Relaxed structures from a DFT study of WF6 adsorbed on hydroxylated monoclinic HfO2(-111), with 2.3 terminal OH, 2.3 bridging OH and 2.3 H2O per nm²

They can include metastable forms and reference structures, such as a clean host or a free molecule. Learned potentials proposed many of the starting structures, and made any amorphous part.

A slab (F6H24Hf36O84W), relaxed in r2SCAN+rVV10 with the first 54 atoms held:
151
Lattice="11.8704 0 0 -4.9449 11.0328 0 0 0 32" pbc="T T F"
H 5.781 0.335 5.001
H 0.175 4.016 5.002
H 6.436 7.677 5
H 2.74 1.61 5.149
H 3.403 8.965 5.148
O 3.085 2.509 5.249
H 2.27 3.106 5.204
H 9.008 5.277 5.155
O -2.521 6.178 5.25
H 8.532 6.772 5.204
O 3.746 9.864 5.249
H 2.93 10.46 5.204
O 6.57 0.337 5.549
O 7.226 7.679 5.548
O 0.965 4.016 5.55
H 7.351 2.435 5.778
H 1.745 6.111 5.779
H -3.86 9.795 5.774
O 7.866 3.129 6.224
O 2.26 6.805 6.224
O -3.345 10.486 6.223
O 10.631 0.476 6.784
O 5.026 4.154 6.785
O -0.58 7.831 6.784
O 4.208 0.469 6.934
O -1.397 4.146 6.936
O 4.867 7.824 6.936
Hf 9.511 2.274 7.338
Hf 3.906 5.952 7.338
Hf -1.699 9.63 7.337
Hf 3.778 2.548 7.42
Hf -1.828 6.225 7.42
Hf 4.438 9.903 7.42
O 8.237 0.675 7.487
O 2.632 4.353 7.487
O -2.974 8.031 7.483
Hf 6.253 0.118 7.598
O 1.75 1.951 7.561
Hf 0.649 3.796 7.598
O 8.016 5.628 7.565
Hf 6.913 7.473 7.598
O 2.41 9.307 7.561
Hf 0.501 0.396 7.899
Hf 6.766 4.074 7.9
Hf 1.161 7.751 7.899
O 5.815 2.093 8.199
O 0.21 5.771 8.199
O 6.476 9.449 8.198
O -0.583 2.231 8.48
O 5.682 5.909 8.48
O 0.077 9.586 8.479
O 8.479 3.11 8.806
O 2.873 6.789 8.806
O -2.731 10.466 8.805
O 4.401 10.221 9.446
O 3.749 2.864 9.457
O -1.855 6.541 9.455
O 6.626 0.16 9.835
O 7.272 7.516 9.834
O 1.026 3.866 9.85
O 0.201 0.307 10.024
O 6.465 3.976 10.025
O 0.866 7.636 10.027
Hf 5.474 1.985 10.34
Hf 6.121 9.355 10.345
Hf -0.144 5.673 10.352
O 4.203 0.406 10.543
O -1.412 4.094 10.543
Hf 5.996 5.981 10.643
O 4.857 7.764 10.58
Hf 0.389 9.646 10.612
Hf -0.269 2.317 10.65
Hf 8.51 3.504 10.81
O 4.041 5.352 10.843
Hf 2.917 7.154 10.82
O -1.551 9.031 10.835
Hf -2.704 10.855 10.797
O 9.657 1.693 10.866
Hf 8.392 0.112 11.027
Hf 2.796 3.766 11.042
Hf -2.827 7.463 11.024
O 1.781 1.826 11.376
O 8.024 5.503 11.374
O 2.436 9.143 11.381
O -3.977 9.299 11.534
O 7.231 1.961 11.567
O 1.616 5.623 11.638
O 4.511 2.836 11.938
O -1.113 6.528 11.948
O 5.123 10.214 11.912
O -0.18 2.826 12.638
O 0.444 10.091 12.615
O 6.006 6.364 12.668
O -2.331 10.891 12.894
O 8.844 3.606 12.956
O 3.289 7.195 13.005
O 7.999 0.023 13.155
O 2.533 3.745 13.195
O -3.171 7.408 13.151
O 0.205 0.171 13.535
Hf 1.468 1.715 13.491
Hf 7.743 5.409 13.502
Hf 2.163 9.076 13.475
O 0.869 7.518 13.686
Hf 7.634 2.007 13.784
O 6.471 3.822 13.824
Hf 1.95 5.675 13.78
Hf -3.585 9.391 13.755
Hf -1.142 6.951 13.943
Hf 5.137 10.659 13.919
Hf 4.521 3.126 13.956
O 6.33 8.848 14.019
O 5.673 1.392 14.102
Hf -0.62 10.836 14.106
Hf -1.286 3.543 14.214
O 0.084 5.146 14.215
Hf 5.068 7.336 14.206
O 9.667 1.616 14.269
O -1.548 8.963 14.431
O 3.232 1.579 14.555
O -2.364 5.392 14.584
O 3.877 9.089 14.58
O 4.101 5.28 14.722
O 0.367 2.459 15.138
O 6.79 6.372 15.108
O 1.02 9.87 15.212
O -3.638 10.033 15.716
H 1.556 10.471 15.745
H 0.87 2.89 15.839
O 7.69 2.206 15.853
F 2.202 4.222 15.857
O 2.218 6.495 15.887
H 6.726 6.045 16.01
O 5.85 10.861 16.034
F 4.573 3.384 16.091
H 2.478 7.406 16.089
H 6.802 10.499 16.074
H 10.89 0.781 16.183
F 4.562 7.122 16.242
O -0.487 7.197 16.158
H -0.232 8.134 16.156
H 6.891 2.52 16.289
H 8.954 2.851 16.276
O 9.866 3.357 16.339
H 0.349 6.715 16.301
H -3.07 9.623 16.372
W 3.704 5.228 16.632
H 9.655 4.234 16.682
F 5.451 5.208 17.294
F 3.246 4.013 17.959
F 3.271 6.35 18.061

A slab (F6H24Hf36O84W), relaxed in r2SCAN+rVV10 with the first 54 atoms held:
151
Lattice="11.8704 0 0 -4.9449 11.0328 0 0 0 32" pbc="T T F"
H 5.781 0.335 5.001
H 0.175 4.016 5.002
H 6.436 7.677 5
H 2.74 1.61 5.149
H 3.403 8.965 5.148
O 3.085 2.509 5.249
H 2.27 3.106 5.204
H 9.008 5.277 5.155
O -2.521 6.178 5.25
H 8.532 6.772 5.204
O 3.746 9.864 5.249
H 2.93 10.46 5.204
O 6.57 0.337 5.549
O 7.226 7.679 5.548
O 0.965 4.016 5.55
H 7.351 2.435 5.778
H 1.745 6.111 5.779
H -3.86 9.795 5.774
O 7.866 3.129 6.224
O 2.26 6.805 6.224
O -3.345 10.486 6.223
O 10.631 0.476 6.784
O 5.026 4.154 6.785
O -0.58 7.831 6.784
O 4.208 0.469 6.934
O -1.397 4.146 6.936
O 4.867 7.824 6.936
Hf 9.511 2.274 7.338
Hf 3.906 5.952 7.338
Hf -1.699 9.63 7.337
Hf 3.778 2.548 7.42
Hf -1.828 6.225 7.42
Hf 4.438 9.903 7.42
O 8.237 0.675 7.487
O 2.632 4.353 7.487
O -2.974 8.031 7.483
Hf 6.253 0.118 7.598
O 1.75 1.951 7.561
Hf 0.649 3.796 7.598
O 8.016 5.628 7.565
Hf 6.913 7.473 7.598
O 2.41 9.307 7.561
Hf 0.501 0.396 7.899
Hf 6.766 4.074 7.9
Hf 1.161 7.751 7.899
O 5.815 2.093 8.199
O 0.21 5.771 8.199
O 6.476 9.449 8.198
O -0.583 2.231 8.48
O 5.682 5.909 8.48
O 0.077 9.586 8.479
O 8.479 3.11 8.806
O 2.873 6.789 8.806
O -2.731 10.466 8.805
O 3.736 2.842 9.453
O -1.864 6.537 9.455
O 4.406 10.211 9.45
O 6.619 0.16 9.836
O 1.018 3.854 9.835
O 7.273 7.513 9.847
O 0.208 0.302 10.022
O 6.466 3.975 10.019
O 0.86 7.638 10.033
Hf 5.474 1.985 10.341
Hf -0.149 5.673 10.349
Hf 6.123 9.354 10.353
O 4.207 0.411 10.591
Hf -0.271 2.306 10.605
O -1.414 4.089 10.55
O 4.868 7.768 10.614
Hf 5.992 5.976 10.653
Hf 0.392 9.649 10.652
O 9.658 1.692 10.846
Hf 8.499 3.494 10.808
O 4.033 5.361 10.797
Hf 2.911 7.16 10.817
O -1.559 9.024 10.838
Hf -2.689 10.838 10.806
Hf 8.389 0.112 11.024
Hf 2.795 3.786 11.024
Hf -2.83 7.448 11.035
O 1.776 1.816 11.384
O 8.016 5.485 11.398
O 2.449 9.155 11.368
O 7.227 1.952 11.568
O 1.618 5.61 11.604
O -3.975 9.303 11.559
O 4.534 2.937 11.905
O -1.143 6.507 11.943
O 5.165 10.265 11.919
O -0.195 2.799 12.609
O 5.975 6.271 12.694
O 0.429 10.03 12.653
O 8.812 3.546 12.943
O -2.353 10.895 12.938
O 3.292 7.181 12.976
O 8.045 0.023 13.138
O 2.513 3.739 13.182
O -3.183 7.368 13.174
Hf 1.485 1.71 13.468
Hf 7.731 5.373 13.535
Hf 2.155 9.031 13.476
O 0.833 7.48 13.593
O 0.201 0.198 13.716
Hf 7.582 1.936 13.839
Hf 1.923 5.672 13.775
Hf -3.58 9.367 13.774
O 5.598 1.384 13.858
Hf 4.518 3.133 13.922
Hf -1.155 6.922 13.944
O 6.323 8.818 13.939
Hf 5.134 10.651 13.931
O 6.514 3.769 14.023
Hf -1.3 3.515 14.086
O 0.041 5.115 14.104
Hf 5.044 7.318 14.212
Hf -0.612 10.826 14.222
O -1.566 8.931 14.434
O 3.195 1.625 14.539
O 9.638 1.67 14.472
O -2.37 5.3 14.623
O 3.91 9.093 14.559
O 4.124 5.284 14.707
O 6.806 6.39 15.12
O 1.105 9.789 15.144
O 0.348 2.571 15.21
F 2.382 6.774 15.563
H 0.053 1.814 15.735
H 1.661 10.403 15.656
O 7.264 1.285 15.799
O 1.99 4.538 15.844
O -3.682 9.922 15.775
H 1.57 3.653 15.939
H 6.728 6.022 16.006
F 4.361 3.357 16.063
O -0.39 7.218 16.117
H 0.055 8.084 16.069
H 6.783 10.271 16.121
O 5.79 10.572 16.115
F 4.622 7.104 16.283
O 4.67 0.527 16.4
H 5.602 0.875 16.393
H 8.027 1.321 16.383
H 0.302 6.603 16.399
H -3.092 9.503 16.407
H 4.126 1.319 16.528
W 3.619 5.272 16.581
H 5.294 9.904 16.602
F 5.309 5.12 17.351
F 3.158 4.066 17.942
F 2.932 6.423 17.86

A slab (H24Hf36O84), relaxed in r2SCAN+rVV10 with the first 54 atoms held:
144
Lattice="11.8704 0 0 -4.9449 11.0328 0 0 0 28" pbc="T T F"
H 5.781 0.335 5.001
H 0.175 4.016 5.002
H 6.436 7.677 5
H 2.74 1.61 5.149
H 3.403 8.965 5.148
O 3.085 2.509 5.249
H 2.27 3.106 5.204
H 9.008 5.277 5.155
O -2.521 6.178 5.25
H 8.532 6.772 5.204
O 3.746 9.864 5.249
H 2.93 10.46 5.204
O 6.57 0.337 5.549
O 0.965 4.016 5.55
O 7.226 7.679 5.548
H 7.351 2.435 5.778
H 1.745 6.111 5.779
H -3.86 9.795 5.774
O 7.866 3.129 6.224
O 2.26 6.805 6.224
O -3.345 10.486 6.223
O 10.631 0.476 6.784
O 5.026 4.154 6.785
O -0.58 7.831 6.784
O 4.208 0.469 6.934
O -1.397 4.146 6.936
O 4.867 7.824 6.936
Hf 9.511 2.274 7.338
Hf 3.906 5.952 7.338
Hf -1.699 9.63 7.337
Hf 3.778 2.548 7.42
Hf -1.828 6.225 7.42
Hf 4.438 9.903 7.42
O 8.237 0.675 7.487
O 2.632 4.353 7.487
O -2.974 8.031 7.483
Hf 6.253 0.118 7.598
O 1.75 1.951 7.561
Hf 0.649 3.796 7.598
O 8.016 5.628 7.565
Hf 6.913 7.473 7.598
O 2.41 9.307 7.561
Hf 0.501 0.396 7.899
Hf 6.766 4.074 7.9
Hf 1.161 7.751 7.899
O 5.815 2.093 8.199
O 0.21 5.771 8.199
O 6.476 9.449 8.198
O -0.583 2.231 8.48
O 5.682 5.909 8.48
O 0.077 9.586 8.479
O 8.479 3.11 8.806
O 2.873 6.789 8.806
O -2.731 10.466 8.805
O 3.753 2.86 9.454
O -1.865 6.542 9.455
O 4.402 10.218 9.458
O 6.631 0.167 9.839
O 1.009 3.844 9.833
O 7.282 7.521 9.835
O 0.2 0.296 10.027
O 6.472 3.968 10.023
O 0.861 7.652 10.019
Hf 5.482 1.983 10.331
Hf -0.148 5.676 10.355
Hf 6.125 9.349 10.353
O 4.209 0.418 10.564
O -1.409 4.09 10.579
Hf 6 5.977 10.612
O 4.861 7.761 10.565
Hf 0.393 9.652 10.624
Hf -0.271 2.3 10.652
Hf 8.515 3.489 10.817
O 4.051 5.353 10.835
Hf 2.904 7.161 10.81
O -1.551 9.046 10.843
Hf -2.701 10.855 10.804
O 9.646 1.679 10.857
Hf 2.763 3.789 11.012
Hf -2.819 7.467 11.04
Hf 8.394 0.092 11.052
O 1.786 1.82 11.366
O 8.033 5.489 11.387
O 2.424 9.152 11.393
O 7.225 1.95 11.597
O 1.624 5.622 11.556
O -3.968 9.305 11.558
O 4.527 2.892 11.926
O -1.11 6.571 11.936
O 5.133 10.196 11.94
O -0.208 2.723 12.644
O 6.047 6.391 12.62
O 0.447 10.102 12.633
O 3.265 7.206 12.947
O -2.327 10.94 12.933
O 8.834 3.597 12.974
O 2.453 3.705 13.146
O -3.178 7.39 13.182
O 3.069 11.021 13.2
Hf 1.482 1.72 13.499
Hf 7.768 5.418 13.513
Hf 2.165 9.055 13.513
O 0.212 0.147 13.621
O 0.898 7.505 13.735
Hf 7.649 1.982 13.81
Hf 2.009 5.653 13.811
Hf -3.587 9.383 13.792
Hf 4.502 3.234 13.864
O 6.499 3.84 13.934
O 0.04 5.104 14.017
Hf -1.115 6.937 13.956
Hf 5.155 10.591 13.961
O 5.671 1.443 14.127
Hf 5.022 7.196 14.114
O 6.344 8.761 14.064
Hf -0.602 10.873 14.118
Hf -1.272 3.539 14.199
O 9.687 1.574 14.287
O -1.532 8.972 14.421
O 4.075 5.253 14.49
O 3.262 1.697 14.612
O -2.379 5.392 14.615
O 3.892 8.974 14.632
O 0.433 2.552 15.157
O 6.619 6.273 15.212
O 1.024 9.91 15.22
H 6.309 5.495 15.688
H 1.585 10.495 15.745
H 0.906 3.069 15.818
O -3.612 10.01 15.766
O 7.73 2.073 15.897
O 1.788 5.726 15.868
O -0.403 7.063 16.126
H 6.82 10.462 16.12
O 5.86 10.809 16.09
H 10.884 0.732 16.219
H 0.454 6.525 16.183
H -0.114 7.987 16.176
H 9.001 2.822 16.299
O 9.867 3.379 16.336
H 6.917 2.296 16.356
H 2.588 5.736 16.397
H -3.045 9.553 16.39
H 9.597 4.275 16.577
